Relaxed surfaces of Os2RuGe3Al2 (P-4n2)

Miller indices refer to the conventional cell with roughly a = 5.8 Å, c = 13.8 Å. A slab's termination, or an adsorbate's site, needn't be the most stable one. Unless it was free, the lattice is the bulk crystal's, which may come from another functional.

A (103) slab (24 Al, 36 Ge, 24 Os and 12 Ru atoms), relaxed in r2SCAN with the first 42 atoms held:
96
Lattice="5.8434 0 0 0 22.3689 0 0 0 25.14" pbc="T T F"
Al 1.836 8.674 10.546
Al 1.086 19.858 10.546
Al 3.841 1.528 10.671
Al 4.924 12.713 10.671
Ge 0.872 6.16 10.84
Ge 2.049 17.345 10.84
Ge 3.909 10.279 10.937
Ge 4.856 21.463 10.937
Ge 1.689 3.11 11.115
Ge 1.233 14.295 11.115
Al 4.008 7.232 11.689
Al 4.758 18.417 11.689
Al 0.92 11.011 12.02
Al 2.002 22.195 12.02
Os 0 1.292 12.12
Os 0 8.763 12.139
Os 2.922 12.476 12.12
Os 2.922 19.947 12.139
Os 2.922 5.049 12.157
Os 0 16.234 12.157
Ge 4.971 3.513 12.938
Ge 3.794 14.697 12.938
Os 2.922 2.026 13.046
Ru 2.922 9.425 12.974
Os 0 13.21 13.046
Ru 0 20.609 12.974
Ru 0 5.811 13.118
Ru 2.922 16.996 13.118
Ge 1.935 7.246 13.34
Ge 0.987 18.431 13.34
Ge 4.611 11.083 13.661
Ge 4.154 22.267 13.661
Al 1.836 4.094 14.176
Al 1.086 15.279 14.176
Al 4.924 8.133 14.3
Al 3.841 19.318 14.3
Ge 0.872 1.581 14.469
Ge 2.049 12.765 14.469
Ge 3.909 5.699 14.566
Ge 4.856 16.884 14.566
Ge 1.233 9.715 14.745
Ge 1.689 20.9 14.745
Ge 1.824 0.143 7.35
Ge 1.098 11.327 7.35
Ge 4.494 3.896 7.493
Ge 4.271 15.081 7.493
Ge 1.401 7.696 7.777
Ge 1.521 18.881 7.777
Al 4.744 0.617 8.131
Al 4.021 11.801 8.131
Al 1.821 4.358 8.362
Al 1.101 15.543 8.362
Os 2.875 2.152 8.514
Os 2.781 9.651 8.533
Os 0.047 13.337 8.514
Os 0.141 20.835 8.533
Os 5.756 5.835 8.604
Os 3.009 17.02 8.604
Ge 4.838 8.127 9.102
Ge 3.927 19.311 9.102
Ru 5.779 2.806 9.386
Os 2.893 6.628 9.42
Ru 2.986 13.99 9.386
Os 0.029 17.813 9.42
Ru 5.803 10.383 9.485
Ru 2.962 21.568 9.485
Ge 1.002 0.652 9.748
Ge 1.919 11.837 9.748
Ge 4.145 4.496 10.078
Ge 4.62 15.681 10.078
Al 3.976 2.633 15.264
Al 4.789 13.817 15.264
Os 2.847 0.47 15.773
Os 0.021 4.15 15.8
Al 0.987 6.421 15.836
Os 2.935 7.976 15.772
Os 0.075 11.655 15.773
Os 2.901 15.334 15.8
Al 1.935 17.605 15.836
Os 5.83 19.161 15.772
Ge 4.018 10.225 16.548
Ge 4.748 21.409 16.548
Ru 2.922 4.799 16.553
Os 5.803 8.612 16.586
Ru 5.843 15.984 16.553
Os 2.962 19.796 16.586
Ru 5.776 1.242 16.699
Ru 2.989 12.427 16.699
Ge 1.8 2.704 17
Ge 1.122 13.889 17
Ge 4.559 6.549 17.162
Ge 4.206 17.733 17.162
Al 1.616 10.327 17.327
Al 1.305 21.511 17.327
Al 4.491 3.133 17.721
Al 4.275 14.317 17.721

A (100) slab (16 Al, 24 Ge, 16 Os and 8 Ru atoms), relaxed in r2SCAN:
64
Lattice="5.8434 0 0 0 13.8945 0 0 0 25.6502" pbc="T T F"
Ge 0.753 3.464 7.464
Al 3.487 4.675 7.52
Ge 5.056 8.008 7.481
Al 2.101 9.184 7.584
Ge 5.172 12.687 7.899
Os 0.081 10.346 8.399
Os 5.828 1.245 8.495
Os 5.683 5.729 8.462
Os 2.952 6.96 8.475
Ru 3.065 11.468 8.527
Ru 2.714 2.44 8.552
Ge 1.67 13.461 9.163
Ge 4.763 3.444 9.391
Al 4.006 9.202 9.442
Al 1.847 4.79 9.548
Ge 0.898 7.744 9.629
Ge 3.863 0.844 10.107
Ge 1.86 10.491 10.32
Al 4.997 11.682 10.313
Al 0.991 2.193 10.516
Ge 4.086 6.06 10.497
Ru 5.837 9.339 11.335
Os 2.853 3.491 11.4
Ru 5.775 4.498 11.377
Os 2.897 8.112 11.376
Os 2.922 12.695 11.363
Os 5.837 13.883 11.366
Al 4.69 2.145 12.304
Ge 1.675 6.061 12.255
Ge 3.861 10.386 12.329
Al 0.919 11.728 12.445
Ge 2.029 0.814 12.609
Ge 4.951 7.761 13.041
Al 3.841 4.781 13.205
Ge 0.939 3.439 13.322
Al 1.769 9.093 13.347
Ge 4.596 13.008 13.395
Os 5.775 10.439 14.25
Os 5.819 1.164 14.274
Ru 2.915 2.392 14.316
Os 0 5.748 14.288
Os 2.916 6.936 14.284
Ru 2.853 11.445 14.273
Al 3.912 9.14 15.134
Ge 1.165 13.007 15.153
Ge 4.782 3.544 15.33
Al 2.075 4.735 15.337
Ge 0.941 7.791 15.544
Ge 3.82 0.797 16.021
Al 4.768 11.737 16.102
Al 1.084 2.255 16.208
Ge 1.841 10.391 16.259
Ge 4.592 6.514 16.488
Ru 0.143 4.521 17.123
Ru 5.636 9.387 17.098
Os 0.031 0.012 17.175
Os 2.906 8.192 17.155
Os 2.761 12.676 17.188
Os 3.003 3.399 17.251
Ge 2.25 5.739 17.752
Al 5.023 2.237 18.067
Al 0.565 11.622 18.13
Ge 2.134 1.061 18.169
Ge 3.675 10.411 18.186

A (103) slab (24 Al, 36 Ge, 24 Os and 12 Ru atoms), relaxed in r2SCAN with the first 42 atoms held:
96
Lattice="5.8434 0 0 0 22.3689 0 0 0 25.309" pbc="T T F"
Al 1.086 10.699 10.546
Al 1.836 21.884 10.546
Al 4.924 3.554 10.671
Al 3.841 14.738 10.671
Ge 2.049 8.186 10.84
Ge 0.872 19.37 10.84
Ge 3.909 1.12 10.937
Ge 4.856 12.305 10.937
Ge 1.233 5.136 11.115
Ge 1.689 16.32 11.115
Al 4.758 9.258 11.689
Al 4.008 20.442 11.689
Al 0.92 1.852 12.02
Al 2.002 13.037 12.02
Os 2.922 3.317 12.12
Os 2.922 10.788 12.139
Os 0 14.502 12.12
Os 0 21.973 12.139
Os 0 7.075 12.157
Os 2.922 18.259 12.157
Ge 3.794 5.538 12.938
Ge 4.971 16.723 12.938
Ru 2.922 0.266 12.974
Os 0 4.051 13.046
Ru 0 11.45 12.974
Os 2.922 15.236 13.046
Ru 2.922 7.837 13.118
Ru 0 19.021 13.118
Ge 0.987 9.272 13.34
Ge 1.935 20.456 13.34
Ge 4.611 1.924 13.661
Ge 4.154 13.108 13.661
Al 1.086 6.12 14.176
Al 1.836 17.304 14.176
Al 3.841 10.159 14.3
Al 4.924 21.343 14.3
Ge 2.049 3.606 14.469
Ge 0.872 14.791 14.469
Ge 4.856 7.725 14.566
Ge 3.909 18.91 14.566
Ge 1.233 0.556 14.745
Ge 1.689 11.741 14.745
Ge 1.099 2.173 7.346
Ge 4.272 5.915 7.506
Ge 4.52 17.174 7.457
Ge 1.383 20.937 7.788
Ge 1.545 9.829 7.883
Al 4.018 2.64 8.126
Al 4.592 13.788 8.145
Al 1.085 6.372 8.383
Al 1.825 17.674 8.354
Os 2.78 0.497 8.529
Os 0.041 4.165 8.508
Os 2.998 7.836 8.613
Os 5.825 11.626 8.622
Os 2.953 15.564 8.627
Os 5.74 19.084 8.611
Ge 1.123 13.845 8.993
Ge 3.918 10.101 9.11
Ge 4.839 21.357 9.134
Ru 0.047 16.009 9.316
Ru 2.982 4.819 9.391
Os 0.031 8.623 9.432
Ru 2.969 12.353 9.445
Os 2.888 19.874 9.422
Ru 5.806 1.233 9.493
Ge 1.92 2.674 9.752
Ge 4.099 17.657 10.012
Ge 4.591 6.522 10.097
Al 4.021 15.799 15.245
Al 4.804 4.643 15.265
Al 0.943 19.625 15.499
Os 2.943 21.155 15.749
Os 0.061 2.468 15.786
Os 2.896 6.142 15.808
Al 1.937 8.433 15.848
Os 5.837 10.014 15.78
Os 2.838 13.693 15.791
Os 5.793 17.418 15.824
Ru 5.832 6.79 16.544
Ge 4.055 0.98 16.633
Os 2.968 10.635 16.582
Ge 4.746 12.27 16.554
Ru 2.863 18.176 16.64
Os 0.051 21.696 16.65
Ru 2.993 3.224 16.713
Ru 5.782 14.494 16.713
Ge 1.141 4.712 17.04
Ge 1.797 15.981 16.989
Ge 4.231 8.582 17.167
Ge 4.874 19.48 17.238
Al 1.301 12.351 17.329
Al 1.605 1.188 17.357
Al 4.296 5.1 17.722
Al 4.46 16.369 17.738
Ge 1.89 20.336 17.865

A (110) slab (24 Al, 36 Ge, 24 Os and 12 Ru atoms), relaxed in r2SCAN with the first 32 atoms held:
96
Lattice="8.2639 0 0 0 13.8945 0 0 0 26.0679" pbc="T T F"
Al 4.249 9.118 11.342
Al 8.146 11.724 11.342
Ge 3.554 0.839 11.735
Ge 0.578 6.108 11.735
Os 6.198 1.182 11.99
Os 2.066 3.474 11.99
Ge 4.802 3.474 11.99
Ge 7.594 3.474 11.99
Os 6.198 5.766 11.99
Os 2.066 8.129 11.99
Os 6.198 10.421 11.99
Os 2.066 12.713 11.99
Ge 0.578 0.839 12.244
Ge 3.554 6.108 12.244
Al 8.146 9.118 12.638
Al 4.249 11.724 12.638
Ge 2.066 10.421 13.386
Ge 5.943 7.786 13.478
Ge 6.453 13.055 13.478
Al 2.714 2.17 13.938
Al 1.418 4.777 13.938
Os 4.132 0 14.056
Ru 0 2.408 14.056
Ru 4.132 4.539 14.056
Os 0 6.947 14.056
Ru 4.132 9.355 14.056
Ru 0 11.486 14.056
Al 5.55 2.17 14.173
Al 6.846 4.777 14.173
Ge 2.321 7.786 14.633
Ge 1.811 13.055 14.633
Ge 6.198 10.421 14.726
Al 0.097 9.11 7.345
Al 4.035 11.732 7.345
Ge 8.063 0.425 7.477
Ge 4.333 6.523 7.477
Ge 0.543 3.461 7.678
Ge 3.589 3.486 7.678
Os 2.11 1.305 7.904
Os 6.198 3.474 7.855
Os 2.022 5.642 7.904
Os 6.26 7.955 8.018
Os 6.135 12.887 8.018
Ge 4.591 0.887 8.083
Ge 7.805 6.06 8.083
Os 2.066 10.421 8.087
Al 4.069 9.127 8.519
Al 0.063 11.715 8.519
Ge 6.198 10.421 8.871
Ge 1.814 7.857 9.188
Ge 2.318 12.985 9.188
Al 6.818 2.092 9.706
Al 5.578 4.856 9.706
Ru 4.131 2.47 9.93
Ru 0.001 4.477 9.93
Al 1.402 2.232 9.992
Al 2.729 4.716 9.992
Os 4.077 6.951 9.962
Ru 8.211 9.399 10.005
Ru 4.185 11.443 10.005
Os 0.055 13.891 9.962
Ge 6.417 7.799 10.518
Ge 5.979 13.042 10.518
Ge 2.066 10.421 10.621
Al 0.112 9.105 15.481
Al 4.02 11.737 15.481
Ge 7.67 0.881 15.871
Ge 4.726 6.066 15.871
Os 2.066 10.421 16.044
Os 2.068 1.235 16.135
Ge 0.679 3.474 16.132
Ge 3.453 3.473 16.132
Os 2.064 5.712 16.135
Os 6.18 8.121 16.054
Os 6.216 12.721 16.054
Os 6.198 3.474 16.152
Ge 4.729 0.876 16.37
Ge 7.667 6.071 16.37
Al 4.019 9.139 16.89
Al 0.113 11.702 16.89
Ge 6.198 10.421 17.564
Ge 1.863 7.633 17.737
Ge 2.269 13.208 17.737
Ru 0.026 9.234 18.029
Ru 4.105 11.608 18.029
Os 8.187 0.116 18.094
Os 4.209 6.832 18.094
Ru 4.144 2.461 18.167
Ru 8.252 4.486 18.167
Al 6.85 2.265 18.28
Al 5.546 4.682 18.28
Al 1.388 2.254 18.4
Al 2.744 4.693 18.4
Ge 6.42 7.728 18.606
Ge 2.066 10.421 18.622
Ge 5.976 13.113 18.606

A (102) slab (24 Al, 36 Ge, 24 Os and 12 Ru atoms), relaxed in r2SCAN with the first 46 atoms held:
96
Lattice="5.8434 0 0 0 18.156 0 0 0 29.1917" pbc="T T F"
Al 4.924 2.148 11.562
Os 2.922 9.53 11.554
Os 2.922 14.069 11.554
Ge 1.233 3.787 11.682
Ru 0 10.346 12.24
Al 1.836 16.322 12.248
Os 0 5.895 12.315
Ge 3.909 17.973 12.31
Ge 4.154 12.108 12.583
Os 2.922 2.206 13.03
Ge 0.987 8.285 13.035
Ge 0.872 13.918 13.038
Ru 2.922 6.834 13.105
Al 0.92 0.751 13.224
Ge 3.794 4.546 13.387
Al 4.008 15.138 13.655
Os 0 3.11 13.79
Al 3.841 9.346 13.798
Os 0 16.727 13.79
Ge 1.689 10.985 13.918
Al 1.086 5.363 14.484
Ge 4.856 7.014 14.546
Ru 2.922 17.543 14.476
Os 2.922 13.093 14.551
Ge 4.611 1.149 14.819
Ge 2.049 2.959 15.274
Os 0 9.404 15.266
Ru 0 14.031 15.34
Ge 1.935 15.482 15.271
Al 2.002 7.948 15.46
Ge 4.971 11.743 15.623
Al 4.758 4.179 15.891
Os 2.922 5.769 16.026
Os 2.922 10.308 16.026
Al 4.924 16.543 16.034
Ge 1.233 0.026 16.154
Ru 0 6.584 16.712
Al 1.836 12.561 16.72
Os 0 2.134 16.787
Ge 3.909 14.212 16.782
Ge 4.154 8.346 17.054
Ge 0.987 4.523 17.507
Ge 0.872 10.157 17.51
Os 2.922 16.601 17.502
Ru 2.922 3.073 17.576
Al 0.92 15.145 17.696
Ge 1.65 8.066 7.626
Os 0.095 9.914 7.996
Ge 4.098 8.439 8.244
Ru 2.88 10.617 8.635
Ge 0.92 12.129 8.566
Al 1.321 4.619 8.804
Os 3.103 6.291 8.799
Os 0.065 6.94 9.244
Al 4.206 0.826 9.262
Al 3.653 12.991 9.304
Os 0.099 2.625 9.514
Ge 1.537 14.984 9.66
Ru 2.998 3.094 10
Ge 4.789 4.841 10.028
Al 1.039 9.192 10.079
Ge 4.782 10.764 10.085
Os 3.004 16.914 10.194
Ge 1.866 0.992 10.311
Os 5.795 13.182 10.735
Ru 5.814 17.771 10.844
Ge 2.059 6.848 10.852
Al 1.955 11.706 11
Ge 4.922 15.51 11.016
Al 4.664 7.836 11.263
Ge 3.853 0.779 17.954
Al 3.925 11.375 18.095
Al 3.849 5.586 18.253
Os 5.84 12.944 18.291
Os 0.05 17.486 18.339
Ge 1.697 7.181 18.37
Al 1.162 1.686 18.943
Ru 2.898 13.72 18.913
Ge 4.899 3.297 18.983
Os 2.871 9.294 18.986
Ge 4.638 15.476 19.178
Os 0.006 5.687 19.69
Al 2.028 4.118 19.788
Ru 5.735 10.247 19.823
Ge 2.208 17.654 19.759
Ge 1.771 11.766 19.881
Ge 4.853 7.947 20.029
Al 5.153 0.594 20.441
Os 3.137 1.985 20.373
Al 4.553 12.457 20.383
Os 2.917 6.426 20.47
Ru 0.187 2.974 21.037
Al 1.503 8.551 20.968
Ge 3.958 4.232 21.45
Ge 3.619 10.173 21.383
Ge 1.127 5.298 21.925

A (111) slab (48 Al, 72 Ge, 48 Os and 24 Ru atoms), relaxed in r2SCAN with the first 70 atoms held:
192
Lattice="8.2639 0 0 0 28.9917 0 0 0 26.3015" pbc="T T F"
Ge 0.67 1.563 11.171
Ge 3.462 1.563 11.171
Os 6.198 1.563 11.171
Os 2.066 16.059 11.171
Ge 4.802 16.059 11.171
Ge 7.594 16.059 11.171
Ge 6.453 11.501 11.368
Ge 2.321 25.996 11.368
Ru 0 9.832 11.474
Ru 4.132 24.328 11.474
Ge 4.709 4.161 11.677
Ge 0.578 18.656 11.677
Os 2.066 3.76 11.824
Ge 6.198 8.62 11.813
Os 6.198 18.256 11.824
Ge 2.066 23.116 11.813
Ge 7.686 4.015 12.166
Al 0.117 7.157 12.158
Os 4.132 12.14 12.161
Ge 3.554 18.511 12.166
Al 4.249 21.653 12.158
Os 0 26.636 12.161
Os 6.198 6.025 12.497
Ge 1.811 11.171 12.475
Os 2.066 20.521 12.497
Ge 5.943 25.667 12.475
Al 2.714 14.254 12.667
Al 6.846 28.75 12.667
Ru 0 14.448 12.847
Ru 4.132 28.944 12.847
Al 4.014 9.656 12.901
Al 5.55 14.187 12.892
Al 8.146 24.152 12.901
Al 1.418 28.683 12.892
Os 2.066 8.222 13.151
Os 6.198 22.718 13.151
Al 5.55 2.257 13.41
Al 4.014 6.788 13.4
Al 1.418 16.752 13.41
Al 8.146 21.284 13.4
Ru 0 1.995 13.454
Ru 4.132 16.491 13.454
Al 2.714 2.19 13.635
Al 6.846 16.686 13.635
Ge 1.811 5.273 13.827
Os 6.198 10.419 13.804
Ge 5.943 19.768 13.827
Os 2.066 24.915 13.804
Os 4.132 4.303 14.141
Al 0.117 9.286 14.143
Ge 7.686 12.428 14.136
Os 0 18.799 14.141
Al 4.249 23.782 14.143
Ge 3.554 26.924 14.136
Ge 6.198 7.824 14.489
Os 2.066 12.684 14.478
Ge 2.066 22.32 14.489
Os 6.198 27.18 14.478
Ge 4.709 12.283 14.624
Ge 0.578 26.779 14.624
Ru 0 6.612 14.827
Ru 4.132 21.108 14.827
Ge 6.453 4.943 14.934
Ge 2.321 19.439 14.934
Os 2.066 0.385 15.131
Ge 4.802 0.385 15.131
Ge 7.594 0.385 15.131
Ge 0.67 14.881 15.131
Ge 3.462 14.881 15.131
Os 6.198 14.881 15.131
Ge 4.435 3.458 7.005
Os 2.085 2.711 7.246
Ge 7.93 2.992 7.237
Ge 2.202 12.666 7.563
Ge 6.43 27.072 7.559
Ge 0.316 5.867 7.705
Ge 4.334 20.366 7.74
Ru 3.997 11.046 7.79
Ge 6.226 24.008 7.848
Ru 8.206 25.412 7.808
Os 6.3 4.843 7.858
Ge 2.015 9.596 7.871
Os 2.012 19.524 8.07
Al 4.289 8.466 8.161
Os 0.04 13.406 8.327
Al 0.203 22.813 8.26
Os 4.247 27.794 8.312
Ge 7.846 19.786 8.351
Al 2.733 0.834 8.541
Ge 5.994 12.236 8.536
Ge 1.931 26.7 8.493
Ge 3.933 5.548 8.614
Os 6.238 21.635 8.641
Os 2.136 7.219 8.664
Al 6.846 15.538 8.666
Al 5.687 0.883 8.768
Al 1.469 15.446 8.788
Ru 0.04 1.221 8.895
Al 8.15 10.887 8.885
Ru 4.174 15.676 8.93
Al 4.067 25.316 8.898
Os 6.184 9.483 9.3
Al 5.66 17.915 9.324
Os 2.061 23.993 9.321
Al 1.54 3.63 9.363
Ru 4.186 3.175 9.481
Al 8.221 8.118 9.481
Ru 0.026 17.698 9.486
Al 2.808 17.752 9.463
Al 4.038 22.542 9.501
Al 6.88 3.331 9.634
Ge 6.088 6.72 9.612
Os 2.03 11.548 9.928
Ge 1.855 21.076 9.857
Os 6.191 26.038 9.922
Ge 3.576 13.602 10.146
Ge 7.743 28.095 10.124
Os 8.253 5.522 10.212
Al 4.218 10.477 10.234
Os 4.154 19.969 10.209
Al 0.079 24.933 10.266
Os 6.193 13.882 10.523
Os 2.07 28.372 10.514
Ge 2.105 9.009 10.577
Ge 6.206 23.49 10.559
Ge 0.583 13.497 10.673
Ge 4.732 27.981 10.673
Ru 4.147 7.726 10.89
Ru 8.256 22.274 10.934
Ge 6.443 20.603 11.011
Ge 2.286 6.129 11.057
Ge 2.286 10.315 15.244
Ge 6.443 24.832 15.291
Ru 4.147 8.717 15.411
Ru 8.256 23.161 15.367
Ge 0.583 2.946 15.629
Ge 4.732 17.454 15.629
Ge 2.105 7.435 15.724
Ge 6.206 21.945 15.742
Os 6.193 2.562 15.779
Os 2.07 17.064 15.787
Al 0.079 20.502 16.036
Al 4.218 5.966 16.068
Os 8.253 10.922 16.09
Os 4.154 25.467 16.092
Ge 3.576 2.842 16.156
Ge 7.743 17.34 16.178
Os 2.03 4.896 16.374
Os 6.191 19.397 16.38
Ge 1.855 24.359 16.444
Ge 6.088 9.723 16.69
Al 6.88 13.113 16.667
Al 8.221 8.326 16.821
Ru 4.186 13.269 16.82
Al 4.038 22.893 16.8
Ru 0.026 27.737 16.816
Al 2.808 27.683 16.839
Al 1.54 12.814 16.938
Os 6.184 6.96 17.001
Os 2.061 21.443 16.98
Al 5.66 27.52 16.977
Ru 4.174 0.767 17.372
Al 8.15 5.556 17.417
Ru 0.04 15.223 17.407
Al 4.067 20.12 17.403
Al 1.469 0.998 17.513
Al 5.687 15.56 17.534
Al 6.846 0.906 17.636
Os 2.136 9.225 17.637
Ge 3.933 10.896 17.687
Os 6.238 23.8 17.66
Ge 5.994 4.208 17.766
Al 2.733 15.61 17.76
Ge 1.931 18.735 17.809
Os 0.04 3.038 17.975
Os 4.247 17.642 17.989
Al 0.203 22.622 18.041
Ge 7.846 25.649 17.951
Al 4.289 7.978 18.141
Os 2.012 25.912 18.232
Ge 2.015 6.848 18.431
Os 6.3 11.601 18.443
Ru 3.997 5.398 18.512
Ru 8.206 20.023 18.493
Ge 6.226 21.428 18.454
Ge 0.316 10.577 18.596
Ge 4.334 25.069 18.562
Ge 2.202 3.778 18.738
Ge 6.43 18.364 18.743
Ge 7.93 13.451 19.064
Os 2.085 13.733 19.056
Ge 4.435 12.986 19.297
